Relaxed point defects in Ti6Ga2O (Fm-3m)

Each is one defect in a periodic cell, named by the atoms that it adds and removes. Nearby atoms may have rearranged, and its site needn't be the most stable one. Unless it was free, the lattice is the bulk crystal's, which may come from another functional.

Ti in place of one O atom (Ga12O5Ti37, charge +1, atomic moments summing to 0.9 μB), relaxed in r2SCAN:
54
Lattice="8.0907 -4.0454 4.0454 8.0907 4.0454 -4.0454 4.0454 8.0907 4.0454" pbc="T T T"
Ti 8.094 3.995 -2.097
Ga 10.135 6.151 -1.991
Ga 5.95 2.028 -1.91
Ga 10.191 2.01 -1.878
Ti 6.153 4.042 -0.07
Ti 8.09 5.985 -0.104
O 8.049 0.011 0.037
Ti 10.175 0.014 0.023
Ti 14.139 0.106 0
Ti 12.158 1.988 0.027
Ti 8.086 2.112 0.005
Ti 10.017 4.099 -0.013
Ti 14.225 4.054 0.009
Ti 12.204 6.196 0.013
Ti 11.355 9.741 0.025
Ti 2.31 0.404 0.11
Ti 4.137 2.067 0.051
O 12.116 4.098 0.05
Ti 10.045 7.871 0.057
Ga 6.221 5.99 1.763
Ti 12.141 0.044 1.939
Ti 8.09 4.044 1.942
Ti 16.157 4.076 1.896
Ga 6.055 -1.994 2.029
Ga 10.115 -1.961 1.996
Ti 4.126 0.03 2.016
Ga 6.074 2.069 2.027
Ga 10.106 2.059 2.022
Ga 14.163 2.052 2.009
Ga 14.149 6.114 2.036
Ti 12.141 8.099 1.99
Ti 8.069 0.048 2.122
Ti 4.081 4.128 2.081
Ti 12.134 4.1 2.128
Ga 10.086 6.054 2.057
Ti 8.047 8.094 2.078
Ti 16.174 8.137 2.128
Ti 5.161 6.684 3.898
Ti 8.083 -1.972 4.037
Ti 10.024 -0.003 4.022
O 12.122 0.094 4.029
Ti 8.058 1.984 4.005
Ti 12.136 2.162 4.036
O 16.125 4.05 3.998
Ti 10.156 4.095 4.036
Ti 14.075 4.099 4.026
Ti 9.984 8.065 4.027
Ti 5.986 4.093 4.075
O 8.059 4.072 4.056
Ti 12.129 6.012 4.055
Ti 16.205 6.148 4.059
Ti 8.016 6.159 4.083
Ga 9.999 2.062 5.932
Ti 12.049 4.086 6.046

Ti in place of one O atom (Ga12O5Ti37, charge -1, atomic moments summing to 0.9 μB), relaxed in r2SCAN:
54
Lattice="8.0907 -4.0454 4.0454 8.0907 4.0454 -4.0454 4.0454 8.0907 4.0454" pbc="T T T"
Ti 8.106 4.038 -2.052
Ga 10.149 2.029 -2.014
Ga 10.143 6.025 -2.045
O 8.125 0.046 0.014
Ti 4.085 1.889 0.008
Ti 8.136 2.132 -0.007
O 4.061 3.99 0.036
Ti 6.166 4.036 -0.047
Ti 14.252 3.981 0.018
Ti 10.042 4.097 0.012
O 12.166 4.123 0.032
Ti 8.127 5.976 -0.024
Ti 12.167 6.18 0.008
O 8.134 8.09 -0.034
Ti 10.227 8.076 -0.02
Ti 12.399 9.912 0.042
Ti 11.863 2.103 0.056
Ti 13.549 0.468 0.462
Ti 16.212 3.968 1.915
Ga 10.146 10.162 1.936
Ti 4.087 -0.022 1.951
Ga 6.106 2 2.015
Ti 8.107 4.04 1.952
Ga 6.144 6.035 1.984
Ga 10.128 6.086 2.036
Ga 14.209 6.061 1.994
Ti 12.182 8.062 1.956
Ti 8.085 -0.061 2.106
Ti 11.874 -0.006 2.07
Ga 10.054 2.043 2.064
Ti 4.111 3.991 2.069
Ti 8.145 8.096 2.073
Ti 16.224 8.151 2.1
Ga 14.181 2.166 2.183
Ti 12.109 4.086 2.158
Ti 18.938 7.532 3.393
Ti 10.031 -0.11 4.005
Ti 8.073 1.925 4.009
Ti 12.146 2.077 4.025
Ti 14.146 4.085 4.006
Ti 12.17 6.043 3.975
Ti 16.273 6.141 4.013
Ti 8.111 6.164 4.043
Ti 14.263 8.043 4.008
Ti 6.126 8.071 4.026
Ti 10.071 8.086 4.038
Ti 8.066 -2.109 4.084
Ti 6.07 4.003 4.051
O 8.145 4.041 4.054
Ti 10.212 4.081 4.101
Ti 12.408 4.13 5.83
Ga 10.051 1.78 5.851
Ga 14.206 6.055 6.039
Ga 10.148 6.003 6.129

Ti in place of one O atom (Ga12O5Ti37, charge -3, atomic moments summing to 0.9 μB), relaxed in r2SCAN:
54
Lattice="8.0907 -4.0454 4.0454 8.0907 4.0454 -4.0454 4.0454 8.0907 4.0454" pbc="T T T"
Ga 10.136 6.032 -2.061
Ga 10.168 2.017 -1.992
Ti 8.121 4.047 -2.04
Ti 6.167 4.042 -0.051
O 8.13 0.046 0.024
Ti 4.078 1.894 -0.024
Ti 8.145 2.132 -0.009
Ti 11.89 2.09 0.046
O 4.07 3.988 0.021
Ti 14.243 4.005 0.014
Ti 10.045 4.113 0.018
O 12.16 4.12 0.023
Ti 8.13 5.984 -0.033
Ti 12.155 6.184 -0.016
O 8.126 8.088 -0.039
Ti 10.224 8.088 -0.012
Ti 12.422 9.863 0.119
Ti 13.574 0.452 0.453
Ti 4.073 -0.004 1.94
Ti 16.224 3.988 1.903
Ti 8.103 4.056 1.942
Ga 10.166 10.16 1.933
Ga 6.098 2.008 1.997
Ga 6.11 6.043 1.988
Ga 10.123 6.091 2.038
Ga 14.21 6.056 2.001
Ti 12.182 8.018 1.98
Ti 8.087 -0.059 2.107
Ti 11.879 0.001 2.056
Ga 10.058 2.046 2.05
Ti 4.085 4.01 2.057
Ti 8.132 8.079 2.076
Ti 16.247 8.116 2.097
Ga 14.169 2.173 2.178
Ti 12.102 4.103 2.151
Ti 18.986 7.474 3.449
Ti 10.039 -0.092 3.998
Ti 8.076 1.926 3.996
Ti 12.126 2.074 4.013
Ti 6.062 3.99 4.024
O 8.133 4.043 4.048
Ti 14.137 4.078 4.027
Ti 12.154 6.036 4.001
Ti 16.283 6.132 4.038
Ti 14.27 8.025 4
Ti 6.112 8.059 4.029
Ti 10.068 8.094 4.037
Ti 8.063 -2.087 4.076
Ti 10.203 4.08 4.097
Ti 8.11 6.157 4.055
Ga 10.055 1.801 5.837
Ti 12.398 4.161 5.843
Ga 14.208 6.062 6.046
Ga 10.14 6 6.134

Ga in place of one O atom (Ga13O5Ti36, charge -1), relaxed in r2SCAN:
54
Lattice="8.0907 -4.0454 4.0454 8.0907 4.0454 -4.0454 4.0454 8.0907 4.0454" pbc="T T T"
Ga 10.105 2.025 -2.024
Ga 10.085 6.042 -2.048
Ti 8.114 4.041 -1.713
Ti 13.873 0.017 -0.014
Ti 4.079 1.97 -0.026
Ti 12.101 1.966 -0.004
O 4.048 4.056 0.009
O 12.14 4.056 0.011
Ti 14.219 4.11 0.014
Ti 12.141 6.151 0.027
Ti 10.18 8.025 -0.007
O 8.092 8.077 -0.013
Ti 12.16 9.799 0.005
Ti 8.107 2.071 0.073
Ti 6.135 4.052 0.056
Ti 10.061 4.061 0.073
Ti 8.079 6 0.064
Ti 8.098 4.013 1.936
Ga 10.087 -2.044 2.043
Ti 4.093 0.001 1.967
Ti 12.116 -0.031 1.966
Ga 6.057 2.019 2.02
Ga 10.13 2.017 2.015
Ga 14.19 2.001 2.001
Ti 16.206 4.111 1.953
Ga 6.04 6.088 2.042
Ga 10.101 6.07 2.026
Ga 14.176 6.068 2.021
Ti 12.152 8.01 1.971
Ga 10.146 10.132 1.997
Ti 8.08 0.075 2.07
Ti 4.027 3.975 2.088
Ti 12.134 4.074 2.106
Ti 8.117 8.119 2.076
Ti 16.14 8.087 2.074
Ti 8.069 -1.716 4.038
Ti 10.051 0.059 4.048
Ti 8.092 1.936 4.015
Ti 12.152 2.088 3.978
Ti 6.013 3.976 4.028
O 8.092 4.031 4.03
Ti 10.17 4.027 3.967
Ti 14.096 4.037 3.987
Ti 12.124 6.017 3.966
Ti 8.13 6.122 4.045
Ga 4.049 8.086 4.042
Ti 10.017 8.105 4.027
O 12.139 8.09 4.043
Ti 16.157 6.119 4.067
Ti 6.361 8.077 4.057
Ti 14.261 8.072 4.059
Ti 12.114 4.052 5.753
Ga 10.148 2.045 6.09
Ga 10.125 6.063 6.064

Ga in place of one O atom (Ga13O5Ti36, charge -3), relaxed in r2SCAN:
54
Lattice="8.0907 -4.0454 4.0454 8.0907 4.0454 -4.0454 4.0454 8.0907 4.0454" pbc="T T T"
Ga 10.082 6.035 -2.061
Ti 8.114 4.027 -1.73
Ti 4.094 1.956 -0.044
Ti 12.075 1.954 -0.012
Ti 8.099 2.069 0.045
Ti 6.121 4.028 0.041
O 12.129 4.05 0.003
Ti 14.199 4.112 0.01
Ti 8.084 5.984 0.042
Ti 12.122 6.151 0.02
Ti 10.166 8.028 -0.005
Ti 12.163 9.802 -0.003
Ti 10.057 4.057 0.065
Ti 8.08 4.004 1.918
Ti 16.173 4.108 1.94
Ti 4.092 -0.015 1.956
Ti 12.051 -0.047 1.96
Ga 6.048 2.004 2.007
Ga 10.113 2.011 2.001
Ga 14.176 1.981 1.982
Ga 6.038 6.087 2.033
Ga 10.095 6.065 2.023
Ga 14.157 6.069 2.015
Ti 12.146 8.024 1.956
Ga 10.141 10.128 1.986
Ga 14.143 10.119 1.997
Ti 8.061 0.045 2.07
Ti 4.037 3.984 2.086
Ti 12.122 4.078 2.1
Ti 8.139 8.112 2.072
Ti 16.118 8.078 2.071
Ti 8.067 -1.717 4.046
Ti 10.042 0.062 4.031
Ti 8.079 1.926 3.993
Ti 12.127 2.085 3.962
Ti 6.011 3.96 4.014
O 8.082 4.022 4.019
Ti 10.153 4.013 3.96
Ti 14.087 4.04 3.966
O 16.172 4.017 4.022
Ti 12.108 6 3.985
Ti 8.136 6.114 4.042
Ti 6.361 8.073 4.042
Ti 10.015 8.09 4.028
O 12.123 8.081 4.035
Ti 14.234 8.071 4.043
O 12.127 0.005 4.052
Ti 16.094 6.108 4.076
Ti 17.875 8.063 4.05
Ti 12.115 4.019 5.745
Ga 10.128 2.041 6.091
Ga 10.121 6.028 6.085
Ga 14.105 6.027 6.091
Ga 12.114 4.045 8.074

Ga in place of one O atom (Ga13O5Ti36, charge -2, atomic moments summing to 0.8 μB), relaxed in r2SCAN:
54
Lattice="8.0907 -4.0454 4.0454 8.0907 4.0454 -4.0454 4.0454 8.0907 4.0454" pbc="T T T"
Ga 10.089 6.04 -2.051
Ga 10.105 2.035 -2.036
Ti 8.112 4.047 -1.715
Ti 13.861 0.004 -0.003
Ti 4.099 1.971 -0.031
Ti 12.093 1.966 -0.004
O 4.048 4.059 0.011
O 12.14 4.058 0.013
Ti 14.216 4.111 0.015
Ti 12.138 6.154 0.029
Ti 10.18 8.026 -0.002
O 8.093 8.075 -0.015
Ti 12.156 9.801 -0.001
Ti 8.11 2.075 0.06
Ti 6.135 4.045 0.055
Ti 10.063 4.062 0.072
Ti 8.09 5.998 0.064
Ti 8.096 4.011 1.932
Ti 4.098 0.002 1.967
Ti 12.094 -0.033 1.967
Ga 6.06 2.016 2.02
Ga 10.126 2.018 2.013
Ga 14.188 1.997 1.997
Ti 16.194 4.109 1.951
Ga 6.043 6.092 2.045
Ga 10.105 6.069 2.029
Ga 14.172 6.072 2.022
Ti 12.155 8.023 1.967
Ga 10.153 10.136 1.995
Ti 8.076 0.063 2.075
Ti 4.038 3.977 2.09
Ti 12.136 4.076 2.109
Ti 8.139 8.121 2.075
Ti 16.134 8.086 2.074
Ti 8.073 -1.717 4.043
Ti 10.051 0.059 4.043
Ti 8.095 1.933 4.012
Ti 12.141 2.09 3.979
Ti 6.017 3.976 4.027
O 8.092 4.03 4.029
Ti 10.168 4.026 3.968
Ti 14.097 4.043 3.987
Ti 12.122 6.013 3.979
Ti 8.138 6.122 4.045
Ga 4.049 8.086 4.043
Ti 6.373 8.088 4.045
Ti 10.022 8.1 4.033
O 12.139 8.09 4.044
Ti 16.136 6.117 4.072
Ti 14.255 8.077 4.053
Ti 12.117 4.045 5.756
Ga 10.143 2.047 6.093
Ga 14.125 6.043 6.091
Ga 10.126 6.052 6.077

O in place of one Ti atom (Ga12O7Ti35, charge +2), relaxed in r2SCAN:
54
Lattice="8.0907 -4.0454 4.0454 8.0907 4.0454 -4.0454 4.0454 8.0907 4.0454" pbc="T T T"
Ti 8.13 4.061 -1.995
Ga 10.078 6.111 -1.97
Ti 12.106 1.928 -0.014
Ti 3.912 1.982 0.008
Ti 8.059 2.103 -0.007
Ti 6.128 3.995 -0.049
O 12.12 4.041 -0.003
Ti 14.224 4.03 -0.006
Ti 10.02 4.056 -0.007
Ti 8.043 5.964 -0.016
Ti 12.102 6.161 0.018
Ti 10.173 8.132 0.044
Ti 12.177 10.082 -0.02
Ti 12.091 -0.011 1.928
Ti 8.057 4.023 1.924
Ti 12.106 8.09 1.938
Ti 3.937 0.005 1.987
Ga 6.024 2.024 2.028
Ga 10.087 2.025 2.017
Ga 14.139 2.005 2.015
Ti 16.15 4.031 1.951
Ga 6.032 6.01 1.974
Ga 10.069 6.059 2.017
Ga 14.133 6.067 2.016
Ga 10.076 10.131 1.999
Ga 14.127 10.084 2.048
Ti 8.043 0.003 2.102
Ti 3.997 4.056 2.122
Ti 12.109 4.053 2.098
Ti 7.952 8.078 2.06
Ti 16.15 8.096 2.115
Ti 10.023 -0.001 4.043
O 12.116 -0.015 4.047
Ti 8.066 1.945 4.033
Ti 5.975 4.049 4.031
O 8.076 4.046 4.046
Ti 14.067 4.045 4.045
Ti 12.091 5.983 4.04
Ti 7.978 6.098 4.034
O 7.866 8.089 4.043
Ti 10.011 8.125 4.007
O 12.076 8.087 4.044
Ti 14.182 8.085 4.045
Ti 8.128 -1.982 4.059
Ti 12.104 2.09 4.055
Ti 10.179 4.044 4.057
O 16.161 4.038 4.055
Ti 16.135 6.156 4.056
Ti 18.095 8.082 4.05
Ti 12.178 4.025 6.023
Ga 14.113 6.101 6.032
Ga 10.094 2.026 6.082
Ga 10.089 6.054 6.076
O 12.129 4.051 8.082

O in place of one Ti atom (Ga12O7Ti35, charge +4), relaxed in r2SCAN:
54
Lattice="8.0907 -4.0454 4.0454 8.0907 4.0454 -4.0454 4.0454 8.0907 4.0454" pbc="T T T"
Ti 8.131 4.054 -2.013
Ga 10.065 6.113 -1.967
Ti 12.089 1.922 -0.017
Ti 3.902 1.97 0.003
Ti 8.047 2.088 -0.007
Ti 6.123 3.999 -0.037
Ti 9.996 4.044 -0.002
O 12.107 4.034 -0.007
Ti 14.225 4.027 -0.002
Ti 8.051 5.974 -0.001
Ti 12.09 6.148 0.012
Ti 10.17 8.12 0.037
Ti 12.179 10.099 -0.014
Ti 12.079 -0.014 1.927
Ti 8.044 4.027 1.936
Ti 3.94 -0.013 1.989
Ga 6.016 2.018 2.029
Ga 10.065 2.017 2.022
Ga 14.132 1.998 2.016
Ti 16.14 4.029 1.971
Ga 6.016 6.003 1.969
Ga 10.062 6.055 2.02
Ga 14.112 6.059 2.02
Ti 12.095 8.091 1.951
Ga 10.072 10.126 2.003
Ti 8.026 -0.001 2.098
Ti 4.004 4.041 2.111
Ti 12.085 4.039 2.087
Ti 7.943 8.077 2.067
Ti 16.132 8.097 2.12
Ga 14.108 10.074 2.057
O 12.101 -0.031 4.039
Ti 8.042 1.952 4.047
Ti 5.951 4.043 4.041
Ti 14.041 4.025 4.032
Ti 12.075 5.986 4.043
O 7.835 8.078 4.048
Ti 9.983 8.11 4.018
O 12.055 8.082 4.048
Ti 14.172 8.081 4.045
Ti 18.077 8.082 4.05
Ti 8.126 -1.996 4.055
Ti 9.996 0.008 4.06
Ti 12.09 2.068 4.054
O 8.061 4.045 4.051
Ti 10.178 4.04 4.056
O 16.147 4.045 4.068
Ti 7.981 6.093 4.053
Ti 16.122 6.156 4.058
Ti 12.175 4.028 6.036
Ga 14.1 6.104 6.028
Ga 10.087 2.024 6.088
Ga 10.082 6.049 6.08
O 12.127 4.052 8.081

O in place of one Ga atom (Ga11O7Ti36, charge -1), relaxed in r2SCAN:
54
Lattice="8.0907 -4.0454 4.0454 8.0907 4.0454 -4.0454 4.0454 8.0907 4.0454" pbc="T T T"
Ga 6.086 2.042 -2.014
Ga 10.13 2.059 -2.03
Ti 8.125 4.069 -1.959
O 8.445 6.046 -2.003
O 0.049 0.019 -0.018
O 8.107 0.001 0.009
Ti 10.202 0.015 0.015
Ti 14.106 0.02 0.017
Ti 4.048 1.906 -0.02
Ti 12.136 1.943 -0.002
Ti 8.094 2.112 0.027
O 4.018 4.006 0.038
Ti 6.127 4.045 -0.004
Ti 14.232 4.006 0.034
O 12.127 4.078 -0.032
Ti 8.124 6.004 -0.025
O 8.14 8.108 -0.019
Ti 12.168 10.051 -0.011
Ti 10.065 3.991 0.056
Ti 12.186 6.162 0.084
Ti 10.255 8.138 0.061
Ti 4.101 -0.086 1.93
Ti 8.095 4.018 1.933
Ga 10.119 -2.029 2.042
Ti 12.122 -0.023 1.952
Ga 6.04 2.015 2.031
Ga 10.109 2.023 2.021
Ga 13.982 2.016 2.03
Ti 16.251 4.006 1.953
Ga 6.086 6.058 2.002
Ga 10.129 6.076 1.987
Ga 14.186 6.068 2.028
Ti 12.193 8.129 1.956
Ti 8.062 0.017 2.105
Ti 12.132 4.047 2.101
Ti 4.043 4.065 2.139
Ti 8.118 8.103 2.085
Ti 16.195 8.128 2.105
Ti 10.049 0.083 3.967
Ti 8.061 1.939 4.027
O 8.107 4.035 4.044
Ti 10.202 4.029 4.03
Ti 14.105 4.028 4.026
Ti 6.011 4.074 4.039
Ti 12.152 5.987 4.008
Ti 8.144 6.133 4.007
Ti 16.188 6.176 4.049
Ti 6.21 8.031 4
Ti 10.057 8.097 4.016
Ti 8.161 -1.951 4.084
Ti 12.119 2.092 4.067
Ti 12.146 4.042 5.96
Ga 10.118 2.003 6.075
Ga 10.142 6.061 6.065

O in place of one Ga atom (Ga11O7Ti36, charge -3), relaxed in r2SCAN:
54
Lattice="8.0907 -4.0454 4.0454 8.0907 4.0454 -4.0454 4.0454 8.0907 4.0454" pbc="T T T"
O 8.107 4.059 -3.978
Ga 6.038 2.02 -1.987
Ga 10.134 2.075 -1.987
Ti 8.009 3.969 -1.846
O 8.082 -0.014 0.028
Ti 14.079 -0.016 0.033
Ti 6.11 4.004 0.046
Ti 10.008 4.03 0.038
Ti 14.236 4.013 0.034
O 12.102 4.067 -0.009
Ti 8.039 5.966 0.02
O 8.131 8.069 -0.008
Ti 10.223 8.131 0.037
Ti 12.154 10.071 0.013
Ti 2.118 0.041 0.112
Ti 3.999 1.923 0.11
Ti 12.151 1.928 0.07
Ti 8.066 2.079 0.087
O 4.013 4.029 0.082
Ti 12.178 6.172 0.066
O 2.016 2.028 0.477
Ga 6.113 -2.043 2.048
Ti 4.172 -0.145 1.999
Ti 12.091 -0.059 1.992
Ti 8.068 4.022 1.967
Ti 16.093 4.109 1.969
Ga 6.079 6.101 2.043
Ga 10.106 6.068 1.979
Ga 14.156 6.089 2.016
Ti 12.153 8.144 1.963
Ti 8.113 -0.038 2.134
Ga 6.027 2.002 2.068
Ga 10.109 2 2.053
Ga 14.185 1.999 2.051
Ti 12.142 4.011 2.095
Ti 8.04 8.168 2.099
Ti 16.197 8.152 2.115
Ti 4.11 4.109 2.189
Ti 8.085 1.945 4.031
Ti 10.212 4.041 4.047
Ti 14.096 4.062 3.993
Ti 12.119 5.986 3.967
Ti 8.119 6.169 3.996
Ti 16.18 6.159 4.006
Ti 10.031 8.083 3.998
Ti 14.235 8.114 4.011
Ti 8.13 -1.965 4.143
Ti 10.021 -0.043 4.128
Ti 12.15 2.104 4.062
Ti 6.016 4.098 4.098
O 8.116 4.058 4.068
Ga 14.157 6.068 5.919
Ti 12.184 4.084 6.004
Ga 10.117 2.006 6.088

O in place of one Ga atom (Ga11O7Ti36, charge -2, atomic moments summing to 0.8 μB), relaxed in r2SCAN:
54
Lattice="8.0907 -4.0454 4.0454 8.0907 4.0454 -4.0454 4.0454 8.0907 4.0454" pbc="T T T"
Ga 6.089 2.041 -2.016
Ga 10.13 2.068 -2.02
O 8.458 6.055 -2.011
Ti 8.135 4.071 -1.949
O 0.05 0.03 -0.006
O 8.108 -0.004 0.007
Ti 10.201 0.015 0.015
Ti 14.105 0.018 0.014
Ti 4.058 1.9 -0.011
Ti 12.134 1.941 -0.002
Ti 8.072 2.104 0.032
O 4.026 4.001 0.042
Ti 14.232 3.997 0.045
Ti 6.135 4.055 -0.012
O 12.121 4.076 -0.03
Ti 8.136 5.994 -0.027
O 8.142 8.097 -0.03
Ti 12.163 10.06 -0.015
Ti 10.058 3.976 0.071
Ti 12.191 6.167 0.058
Ti 10.257 8.141 0.065
Ti 4.103 -0.06 1.925
Ti 8.074 4.012 1.94
Ti 16.252 4.009 1.941
Ga 10.122 -2.027 2.045
Ti 12.121 -0.023 1.953
Ga 6.035 2.016 2.031
Ga 10.104 2.021 2.023
Ga 13.988 2.013 2.033
Ga 6.089 6.061 2.003
Ga 10.13 6.067 1.978
Ga 14.184 6.07 2.025
Ti 12.193 8.127 1.952
Ti 8.052 0.014 2.105
Ti 12.132 4.046 2.104
Ti 4.055 4.057 2.143
Ti 8.114 8.107 2.076
Ti 16.197 8.128 2.107
Ti 10.062 0.094 3.954
Ti 8.052 1.939 4.031
O 8.108 4.037 4.049
Ti 10.201 4.029 4.029
Ti 14.105 4.031 4.026
Ti 6.011 4.084 4.05
Ti 12.153 5.984 4.008
Ti 8.145 6.137 4.009
Ti 16.18 6.169 4.05
Ti 6.21 8.026 3.996
Ti 10.057 8.087 4.007
Ti 8.161 -1.941 4.081
Ti 12.12 2.09 4.068
Ti 12.138 4.041 5.967
Ga 10.122 2 6.073
Ga 10.139 6.063 6.064

One interstitial O atom (Ga26O14Ti78, charge +3, atomic moments summing to 0.9 μB), relaxed in r2SCAN:
118
Lattice="12.1361 0 -4.0454 4.0454 -12.1361 0 0 4.0454 -12.1361" pbc="T T T"
Ti 12.151 -8.076 -14.229
Ga 10.114 -6.062 -14.161
Ga 14.164 -6.066 -14.167
Ga 10.117 -2.023 -14.162
Ti 12.146 -0.003 -14.242
Ga 10.116 2.018 -14.161
Ti 12.136 -4.047 -14.083
Ti 8.073 -0.007 -14.076
Ti 14.234 -8.1 -12.151
Ti 4.043 -2.112 -12.164
O 4.043 -8.085 -12.132
Ti 6.143 -8.08 -12.132
Ti 10.038 -8.081 -12.121
O 12.136 -8.09 -12.136
Ti 8.089 -6.15 -12.133
Ti 4.049 -5.983 -12.137
Ti 12.133 -5.984 -12.144
Ti 5.989 -4.053 -12.131
O 8.093 -4.048 -12.128
Ti 10.195 -4.045 -12.134
Ti 14.071 -4.046 -12.128
Ti 12.126 -2.098 -12.144
Ti 8.101 -1.947 -12.128
Ti 1.94 -0.002 -12.141
O 4.047 0.001 -12.11
Ti 6.156 0 -12.142
Ti 10.031 -0.001 -12.139
O 12.134 0.003 -12.144
Ti 8.095 1.939 -12.129
Ti 4.05 2.115 -12.149
Ti 12.139 2.105 -12.139
Ti 8.091 -8.082 -10.189
Ti 4.05 -4.037 -10.188
Ti 12.154 -4.039 -10.196
Ti 8.092 0.001 -10.189
Ga 6.067 -6.068 -10.114
Ga 10.111 -6.062 -10.111
Ga 14.141 -6.093 -10.134
Ga 2.024 -2.027 -10.112
Ga 6.065 -2.02 -10.115
Ga 10.11 -2.026 -10.111
Ga 2.024 2.024 -10.115
Ga 6.065 2.021 -10.106
Ga 10.111 2.018 -10.112
Ti 4.045 -8.098 -10.037
Ti 12.121 -8.105 -10.043
Ti 8.08 -4.042 -10.03
Ti 4.04 -0.008 -10.039
Ti 12.129 -0.001 -10.047
Ti 12.138 -10.026 -8.083
Ti 5.993 -8.102 -8.096
O 8.094 -8.095 -8.095
Ti 10.196 -8.087 -8.084
Ti 14.074 -8.082 -8.095
Ti 4.042 -6.161 -8.078
Ti 12.144 -6.157 -8.09
Ti 8.095 -5.991 -8.099
O 4.044 -4.047 -8.116
Ti 6.151 -4.044 -8.086
Ti 10.031 -4.044 -8.085
O 12.106 -4.045 -8.089
Ti 8.088 -2.097 -8.095
Ti 4.048 -1.935 -8.064
Ti 12.153 -1.934 -8.097
Ti 2.102 0.007 -8.097
Ti 5.987 0.003 -8.093
O 8.093 0.007 -8.095
Ti 10.198 -0.009 -8.088
Ti 4.041 1.938 -8.091
Ti 4.045 -8.088 -6.152
Ti 8.077 -4.042 -6.153
Ga 6.07 -10.114 -6.071
Ga 10.11 -10.113 -6.07
Ga 14.161 -10.116 -6.066
Ti 12.133 -8.093 -6.136
Ga 6.087 -6.087 -6.088
Ga 10.111 -6.067 -6.068
Ga 14.141 -6.085 -6.056
Ti 4.032 -4.045 -6.082
Ga 2.004 -2.001 -6.086
Ga 6.085 -2.007 -6.082
Ga 10.113 -2.022 -6.068
Ti 4.04 -0.004 -6.146
Ti 12.129 0.002 -6.137
Ti 8.097 -8.092 -5.999
Ti 12.149 -4.048 -5.983
Ti 8.093 0.002 -6
Ti 12.133 -10.201 -4.053
Ti 4.056 -6.093 -4.061
Ti 2.007 -4.039 -4.063
Ti 10.195 -4.045 -4.05
Ti 10.031 -0.002 -4.051
Ti 4.038 -10.202 -4.047
Ti 8.098 -10.026 -4.044
O 4.05 -8.13 -4.046
Ti 6.163 -8.088 -4.043
Ti 10.028 -8.083 -4.049
O 12.132 -8.098 -4.041
Ti 14.239 -8.093 -4.044
Ti 8.072 -6.157 -4.038
Ti 12.138 -5.994 -4.042
Ti 6.083 -4.052 -4.028
O 4.045 -4.046 -4.045
O 8.12 -4.045 -4.047
Ti 12.132 -2.099 -4.038
Ti 4.036 -1.999 -4.03
Ti 8.082 -1.933 -4.045
Ti 1.928 -0.004 -4.047
O 4.041 0.038 -4.045
Ti 6.153 -0.009 -4.041
Ti 8.097 -8.091 -2.089
Ga 6.067 -10.116 -2.021
Ga 6.086 -6.092 -2.004
Ti 4.059 -4.046 -2.009
Ga 2.004 -2.008 -2.002
Ga 6.086 -2.001 -2.002
Ti 4.05 -8.089 -1.946
Ti 4.047 -0.004 -1.939
